Relaxed point defects in BiNbO4 (Cmc21)

Each is one defect in a periodic cell, named by the atoms that it adds and removes. Nearby atoms may have rearranged, and its site needn't be the most stable one. Unless it was free, the lattice is the bulk crystal's, which may come from another functional.

One Nb vacancy (Bi12Nb11O48, net moment 1 μB), relaxed in r2SCAN:
71
Lattice="-5.8723 -7.5512 5.6454 0 15.1023 0 -11.7447 0 0" pbc="T T T"
Bi -2.034 10.459 0.003
Bi -4.088 2.867 0.097
Bi -11.872 2.5 0.25
Nb -3.763 6.225 0.205
Nb -7.658 6.329 0.231
Nb -9.693 13.868 0.23
Nb -5.771 13.859 0.279
Nb -1.855 13.883 0.331
O -1.956 5.937 0.372
O -5.859 6.175 0.402
O -9.991 6.717 0.417
O -7.842 13.728 0.397
O -11.745 13.66 0.511
O -3.912 13.674 0.494
O -11.588 4.308 1.416
O -7.96 4.63 1.446
O -4.031 4.538 1.515
O -9.733 12.093 1.547
O -5.944 12.084 1.525
O -1.966 2.543 1.552
O -5.941 2.59 1.646
O -1.977 12.086 1.599
O -7.89 10.196 1.74
O -3.879 10.203 1.706
O -9.619 2.57 1.781
O -11.716 10.157 1.789
O -13.737 -0.278 2.043
O -9.803 -0.321 2.025
O -3.755 7.229 1.997
O -8.006 7.269 1.972
O -5.913 -0.379 2.129
Bi -13.229 5.241 2.395
O -12.016 7.097 2.414
Bi -11.677 -2.961 2.843
Bi -7.845 -2.953 2.814
Bi -3.842 -2.922 2.794
Bi -9.726 4.592 2.82
Nb -6 1.253 3.007
Nb -13.84 1.362 3.047
Bi -5.715 4.679 2.971
O -5.9 8.73 3.037
Nb -4.053 8.767 3.019
Nb -9.89 1.178 3.113
Nb -7.971 8.764 3.085
O -3.96 1.449 3.185
O -11.747 1.454 3.176
Nb -11.901 8.762 3.16
O -7.814 1.32 3.416
O -9.817 8.974 3.365
O -13.757 9.061 3.396
O -5.873 2.958 4.328
O -7.543 -4.561 4.356
O -15.911 -4.524 4.358
O -13.744 2.911 4.41
O -9.793 2.974 4.383
O -11.812 -4.513 4.451
O -9.801 -2.731 4.474
O -13.891 -2.616 4.515
O -15.787 4.898 4.538
O -11.756 4.936 4.532
O -7.858 4.88 4.597
O -13.675 0.236 4.769
O -15.727 7.843 4.833
O -9.79 0.251 4.862
O -7.756 7.829 4.854
O -16.605 -0.75 4.982
O -5.632 0.382 5.005
O -11.702 7.927 5.018
Bi -13.891 -4.621 5.604
Bi -15.653 2.87 5.634
Bi -11.85 2.93 5.597
